Relaxed structures: Pm-3m NdCd(100) on Fm-3m TiN(100)

5 cells of NdCd(100) on 8 of TiN(100), with [02-1] along [001]; the film is strained by −1.0% and −1.0% in the plane and +1.9% along its normal. The learned potential PET-MAD placed the film on the substrate, for up to three pairs of terminations. DFT then relaxed up to 6 Å on each side of the interface, with the rest of the substrate held and the rest of the film rigid, and the same atoms of each slab alone.

The interface (20 Cd, 48 N, 20 Nd and 48 Ti atoms), relaxed in r2SCAN+rVV10:
136
Lattice="5.9858 5.9858 0 -5.9858 5.9858 0 0 0 40.96" pbc="T T F"
N -2.991 2.993 6.786
N 0.001 2.993 6.786
N -5.984 5.985 6.786
N -2.992 5.985 6.786
N 0.001 5.985 6.786
N 2.994 5.985 6.786
N -2.992 8.978 6.786
N 0.001 8.978 6.786
Ti -1.496 4.487 6.969
Ti 1.496 4.487 6.969
Ti -4.489 7.48 6.969
Ti -1.496 7.48 6.969
Ti 1.496 7.48 6.969
Ti 4.489 7.48 6.969
Ti -1.496 10.473 6.969
Ti 1.496 10.473 6.969
N -1.497 4.488 8.95
N 1.496 4.488 8.95
N -4.49 7.481 8.95
N -1.497 7.481 8.95
N 1.496 7.481 8.95
N 4.489 7.481 8.95
N -1.497 10.473 8.95
N 1.496 10.473 8.95
Ti -0.002 2.991 8.97
Ti 2.991 2.991 8.97
Ti -2.995 5.984 8.97
Ti -0.002 5.984 8.97
Ti 2.991 5.984 8.97
Ti 5.984 5.984 8.97
Ti -0.002 8.977 8.97
Ti 2.991 8.977 8.97
Ti 1.494 1.496 11.05
Ti -1.499 4.489 11.05
Ti 1.494 4.489 11.05
Ti 4.487 4.489 11.05
Ti -1.499 7.482 11.05
Ti 1.494 7.482 11.05
Ti 4.487 7.482 11.05
Ti 1.494 10.475 11.05
N -0.001 2.992 11.079
N 2.992 2.992 11.079
N -2.993 5.984 11.079
N -0.001 5.984 11.079
N 2.992 5.984 11.079
N 5.985 5.984 11.079
N -0.001 8.977 11.079
N 2.992 8.977 11.079
N 1.495 4.49 13.119
Ti -0.024 0.034 13.217
N -1.496 1.498 13.155
Ti -0.004 2.993 13.189
N -1.507 4.486 13.153
Ti -2.961 6.006 13.213
Ti -0.007 5.986 13.19
Ti 2.991 5.993 13.193
N -4.488 7.473 13.157
N -1.498 7.482 13.155
N 1.489 7.492 13.156
Ti 3.014 8.948 13.212
Ti -2.992 8.977 13.192
Ti -0.033 8.955 13.215
N -1.489 10.481 13.16
N 1.491 10.477 13.172
Ti 1.512 4.495 15.205
N 0.013 0.014 15.332
Ti -1.498 1.499 15.264
N 0.017 2.99 15.271
N 2.999 3.01 15.28
Ti -1.55 4.454 15.268
N -2.986 5.968 15.323
N -0.009 5.971 15.272
N 2.978 5.998 15.282
Ti -4.456 7.433 15.277
Ti -1.506 7.487 15.262
Ti 1.463 7.535 15.276
N -0.015 8.993 15.328
N 2.974 8.97 15.32
Ti -1.448 10.508 15.285
Ti 1.488 10.476 15.326
Ti 0.095 3.011 17.236
Ti -0.008 5.901 17.233
Ti 2.986 3.075 17.254
Ti -2.902 5.955 17.348
Ti 2.921 6.002 17.253
Ti 2.969 8.899 17.343
Ti 0.008 0.103 17.365
N 1.499 4.504 17.38
Ti -0.095 8.979 17.36
N -1.491 1.518 17.526
N -1.473 4.43 17.488
N 4.466 4.548 17.502
N -4.432 7.507 17.496
N -1.502 7.472 17.525
N 1.435 7.459 17.488
N 1.492 10.473 17.515
Nd -1.2 3.447 19.903
Nd 0.727 7.081 19.92
Nd -3.603 7.749 19.93
Nd 4.118 5.141 19.953
Nd 1.498 10.443 20.011
Cd 1.409 4.38 21.79
Cd 0.085 0.949 21.932
Cd -1.879 5.767 21.931
Cd 2.891 7.862 22.016
Cd -0.96 8.95 21.99
Nd 3.909 5.487 23.842
Nd -3.351 7.967 23.835
Nd 1.528 10.394 23.758
Nd -0.878 3.251 23.893
Nd 0.391 6.77 23.892
Cd 0.321 0.789 25.728
Cd 1.518 4.38 25.728
Cd -2.073 5.577 25.728
Cd 2.715 7.971 25.728
Cd -0.876 9.169 25.728
Nd -0.876 3.183 27.676
Nd 3.912 5.577 27.676
Nd 0.321 6.774 27.676
Nd -3.271 7.971 27.676
Nd 1.518 10.366 27.676
Cd 0.326 0.79 29.73
Cd 1.523 4.381 29.73
Cd -2.068 5.578 29.73
Cd 2.721 7.973 29.73
Cd -0.871 9.17 29.73
Nd -0.874 3.175 31.784
Nd 3.915 5.569 31.784
Nd 0.323 6.766 31.784
Nd -3.268 7.963 31.784
Nd 1.52 10.358 31.784
Cd 0.325 0.781 33.729
Cd 1.522 4.372 33.729
Cd -2.069 5.57 33.729
Cd 2.72 7.964 33.729
Cd -0.872 9.161 33.729

The strained slab of Pm-3m NdCd(100) alone (20 Cd and 20 Nd atoms), relaxed in r2SCAN+rVV10:
40
Lattice="5.9858 5.9858 0 -5.9858 5.9858 0 0 0 28" pbc="T T F"
Nd -0.88 3.221 7.434
Nd 3.911 5.613 7.432
Nd 0.32 6.811 7.436
Nd -3.276 8.005 7.431
Nd 1.514 10.4 7.439
Cd 0.316 0.827 9.217
Cd 1.518 4.415 9.215
Cd -2.076 5.616 9.216
Cd 2.716 8.004 9.217
Cd -0.885 9.203 9.215
Nd -0.879 3.221 11.13
Nd 3.91 5.612 11.131
Nd 0.319 6.811 11.129
Nd -3.275 8.006 11.131
Nd 1.514 10.401 11.127
Cd 0.318 0.825 13.019
Cd 1.515 4.416 13.019
Cd -2.076 5.613 13.019
Cd 2.712 8.007 13.019
Cd -0.879 9.205 13.019
Nd -0.879 3.219 14.966
Nd 3.909 5.613 14.966
Nd 0.318 6.81 14.966
Nd -3.274 8.007 14.966
Nd 1.515 10.402 14.966
Cd 0.323 0.826 17.021
Cd 1.52 4.417 17.021
Cd -2.071 5.614 17.021
Cd 2.718 8.009 17.021
Cd -0.874 9.206 17.021
Nd -0.877 3.211 19.075
Nd 3.912 5.605 19.075
Nd 0.32 6.802 19.075
Nd -3.271 7.999 19.075
Nd 1.517 10.394 19.075
Cd 0.322 0.817 21.02
Cd 1.519 4.408 21.02
Cd -2.072 5.606 21.02
Cd 2.717 8 21.02
Cd -0.875 9.197 21.02

The interface (20 Cd, 48 N, 20 Nd and 48 Ti atoms), relaxed in r2SCAN+rVV10:
136
Lattice="5.9858 5.9858 0 -5.9858 5.9858 0 0 0 40.32" pbc="T T F"
N -2.991 2.993 6.587
N 0.001 2.993 6.587
N -5.984 5.985 6.587
N -2.992 5.985 6.587
N 0.001 5.985 6.587
N 2.994 5.985 6.587
N -2.992 8.978 6.587
N 0.001 8.978 6.587
Ti -1.496 4.487 6.77
Ti 1.496 4.487 6.77
Ti -4.489 7.48 6.77
Ti -1.496 7.48 6.77
Ti 1.496 7.48 6.77
Ti 4.489 7.48 6.77
Ti -1.496 10.473 6.77
Ti 1.496 10.473 6.77
Ti -0.002 2.991 8.771
Ti 2.991 2.991 8.771
N -1.497 4.488 8.751
N 1.496 4.488 8.751
Ti -2.995 5.984 8.771
Ti -0.002 5.984 8.771
Ti 2.991 5.984 8.771
Ti 5.984 5.984 8.771
N -4.49 7.481 8.751
N -1.497 7.481 8.751
N 1.496 7.481 8.751
N 4.489 7.481 8.751
Ti -0.002 8.977 8.771
Ti 2.991 8.977 8.771
N -1.497 10.473 8.751
N 1.496 10.473 8.751
Ti 1.494 1.496 10.851
N -0.001 2.992 10.881
N 2.992 2.992 10.881
Ti -1.499 4.489 10.851
Ti 1.494 4.489 10.851
Ti 4.487 4.489 10.851
N -2.993 5.984 10.881
N -0.001 5.984 10.881
N 2.992 5.984 10.881
N 5.985 5.984 10.881
Ti -1.499 7.482 10.851
Ti 1.494 7.482 10.851
Ti 4.487 7.482 10.851
N -0.001 8.977 10.881
N 2.992 8.977 10.881
Ti 1.494 10.475 10.851
N 1.495 1.495 12.949
N -1.502 4.49 12.947
N 1.495 4.491 12.947
N 4.487 7.48 12.947
Ti -0.003 0.027 13.006
Ti -2.968 2.993 13.004
Ti -0.009 2.995 12.993
Ti 2.966 2.991 13.006
Ti -2.99 5.983 13.002
Ti -0.004 5.961 13.003
Ti 2.991 5.989 13.002
N -1.496 7.487 12.963
N 1.489 7.486 12.961
Ti -0.003 8.976 13.016
N -1.494 10.473 12.965
N 1.49 10.471 12.964
N 0.002 0.003 15.13
N -0.003 2.997 15.098
N 2.986 2.999 15.132
Ti -1.521 4.509 15.057
Ti 1.513 4.508 15.063
N -2.998 5.988 15.135
N -0.009 5.984 15.126
N 2.989 5.986 15.133
Ti -4.472 7.47 15.07
Ti -1.499 7.499 15.1
Ti 1.48 7.487 15.101
Ti 4.472 7.461 15.061
N 2.99 8.974 15.126
Ti -1.489 10.467 15.105
Ti 1.485 10.466 15.106
N -0.003 8.979 15.15
Ti -2.935 2.965 17.148
Ti -0.02 3.016 17.096
Ti -0.028 5.934 17.149
Ti 0.019 0.07 17.156
N -1.499 1.499 17.193
N 1.49 1.501 17.196
Ti 2.925 3.013 17.162
N -4.486 4.49 17.226
N -1.501 4.489 17.198
N 1.489 4.492 17.191
N 4.488 4.498 17.231
Ti -2.991 5.978 17.179
Ti 2.993 5.985 17.175
N -1.509 7.488 17.225
N 1.49 7.474 17.222
Ti -0.006 8.971 17.185
Cd -3.957 4.057 19.701
Cd 4.869 4.972 19.743
Cd 1.185 6.754 19.721
Cd -2.22 7.748 19.78
Cd 0.233 2.635 19.888
Nd -1.219 5.15 21.402
Nd 3.672 7.594 21.536
Nd 2.396 4.137 21.613
Nd -4.685 6.372 21.753
Nd 0.03 8.815 21.867
Cd 0.01 2.869 23.55
Cd -3.444 3.997 23.603
Cd 4.766 5.27 23.619
Cd 1.215 6.383 23.607
Cd -2.359 7.596 23.606
Nd 2.431 4.025 25.523
Nd -1.16 5.222 25.523
Nd -4.752 6.42 25.523
Nd 3.628 7.617 25.523
Nd 0.037 8.814 25.523
Cd 0.037 2.828 27.471
Cd -3.555 4.025 27.471
Cd 4.825 5.222 27.471
Cd 1.234 6.42 27.471
Cd -2.358 7.617 27.471
Nd 2.429 4.024 29.501
Nd -1.162 5.221 29.501
Nd -4.754 6.419 29.501
Nd 3.626 7.616 29.501
Nd 0.035 8.813 29.501
Cd 0.036 2.824 31.606
Cd -3.555 4.021 31.606
Cd 4.825 5.218 31.606
Cd 1.233 6.416 31.606
Cd -2.358 7.613 31.606
Nd 2.43 4.017 33.494
Nd -1.162 5.214 33.494
Nd -4.753 6.411 33.494
Nd 3.627 7.609 33.494
Nd 0.036 8.806 33.494

The strained slab of Pm-3m NdCd(100) alone (20 Cd and 20 Nd atoms), relaxed in r2SCAN+rVV10:
40
Lattice="5.9858 5.9858 0 -5.9858 5.9858 0 0 0 28" pbc="T T F"
Cd 0 2.866 7.222
Cd -3.592 4.064 7.222
Cd 4.788 5.261 7.222
Cd 1.197 6.458 7.222
Cd -2.395 7.655 7.222
Nd 2.394 4.063 9.102
Nd -1.198 5.261 9.102
Nd -4.789 6.458 9.102
Nd 3.591 7.655 9.102
Nd -0.001 8.852 9.102
Cd -0.001 2.868 11.091
Cd -3.592 4.065 11.091
Cd 4.788 5.262 11.091
Cd 1.196 6.459 11.091
Cd -2.395 7.656 11.091
Nd 2.393 4.065 13.045
Nd -1.198 5.262 13.045
Nd -4.79 6.46 13.045
Nd 3.59 7.657 13.045
Nd -0.001 8.854 13.045
Cd -0.001 2.868 14.992
Cd -3.593 4.065 14.992
Cd 4.787 5.262 14.992
Cd 1.196 6.46 14.992
Cd -2.396 7.657 14.992
Nd 2.391 4.064 17.023
Nd -1.2 5.261 17.023
Nd -4.792 6.458 17.023
Nd 3.589 7.656 17.023
Nd -0.003 8.853 17.023
Cd -0.002 2.864 19.127
Cd -3.593 4.061 19.127
Cd 4.787 5.258 19.127
Cd 1.195 6.455 19.127
Cd -2.396 7.653 19.127
Nd 2.392 4.057 21.016
Nd -1.2 5.254 21.016
Nd -4.791 6.451 21.016
Nd 3.589 7.649 21.016
Nd -0.002 8.846 21.016
